Relaxed structures: Fm-3m PbS(100) on Fm-3m K2PtCl6(100)

5 cells of PbS(100) on 2 of K2PtCl6(100), with [031] along [001]; the film is strained by +2.8% and +2.8% in the plane and −0.7% along its normal. The learned potential PET-MAD placed the film on the substrate, for up to three pairs of terminations. DFT then relaxed up to 6 Å on each side of the interface, with the rest of the substrate held and the rest of the film rigid, and the same atoms of each slab alone.

The strained slab of Fm-3m PbS(100) alone (40 Pb and 40 S atoms), relaxed in r2SCAN+rVV10:
80
Lattice="6.8319 6.8319 0 -6.8319 6.8319 0 0 0 34.56" pbc="T T F"
S 0.597 2.102 6.999
Pb 3.077 3.589 6.967
Pb -1.019 4.96 6.97
S 1.966 6.203 6.999
Pb -5.123 6.322 6.966
S -2.134 7.57 7
Pb 4.446 7.688 6.969
Pb 0.344 9.057 6.969
S 3.331 10.299 6.998
S -0.771 11.666 6.999
S 3.242 3.509 9.719
S -0.857 4.876 9.722
S -4.955 6.244 9.72
S 4.606 7.61 9.719
S 0.508 8.974 9.722
Pb 0.465 2.166 9.753
Pb 1.831 6.264 9.755
Pb -2.269 7.631 9.752
Pb 3.198 10.367 9.754
Pb -0.901 11.733 9.752
S 0.458 2.167 12.855
Pb 3.191 3.534 12.855
Pb -0.908 4.9 12.855
Pb -5.008 6.266 12.855
S 1.824 6.266 12.855
S -2.275 7.633 12.855
Pb 4.557 7.633 12.855
Pb 0.458 8.999 12.855
S 3.191 10.366 12.855
S -0.908 11.732 12.855
Pb 0.458 2.167 15.807
S 3.191 3.534 15.807
S -0.908 4.9 15.807
S -5.008 6.266 15.807
Pb 1.824 6.266 15.807
Pb -2.275 7.633 15.807
S 4.557 7.633 15.807
S 0.458 8.999 15.807
Pb 3.191 10.366 15.807
Pb -0.908 11.732 15.807
S 0.458 2.167 18.758
Pb 3.191 3.534 18.758
Pb -0.908 4.9 18.758
Pb -5.008 6.266 18.758
S 1.824 6.266 18.758
S -2.275 7.633 18.758
Pb 4.557 7.633 18.758
Pb 0.458 8.999 18.758
S 3.191 10.366 18.758
S -0.908 11.732 18.758
Pb 0.458 2.167 21.709
S 3.191 3.534 21.709
S -0.908 4.9 21.709
S -5.008 6.266 21.709
Pb 1.824 6.266 21.709
Pb -2.275 7.633 21.709
S 4.557 7.633 21.709
S 0.458 8.999 21.709
Pb 3.191 10.366 21.709
Pb -0.908 11.732 21.709
S 0.484 2.126 24.843
Pb 3.194 3.531 24.808
Pb -0.905 4.897 24.808
S 1.851 6.226 24.843
Pb -5.004 6.264 24.808
S -2.248 7.592 24.843
Pb 4.56 7.63 24.808
Pb 0.461 8.996 24.808
S 3.217 10.325 24.843
S -0.882 11.691 24.843
Pb 0.4 2.271 27.594
S 3.26 3.414 27.564
S -0.839 4.78 27.564
S -4.938 6.147 27.564
Pb 1.766 6.37 27.594
S 4.627 7.513 27.564
Pb -2.333 7.736 27.594
S 0.528 8.88 27.564
Pb 3.132 10.469 27.594
Pb -0.967 11.835 27.594
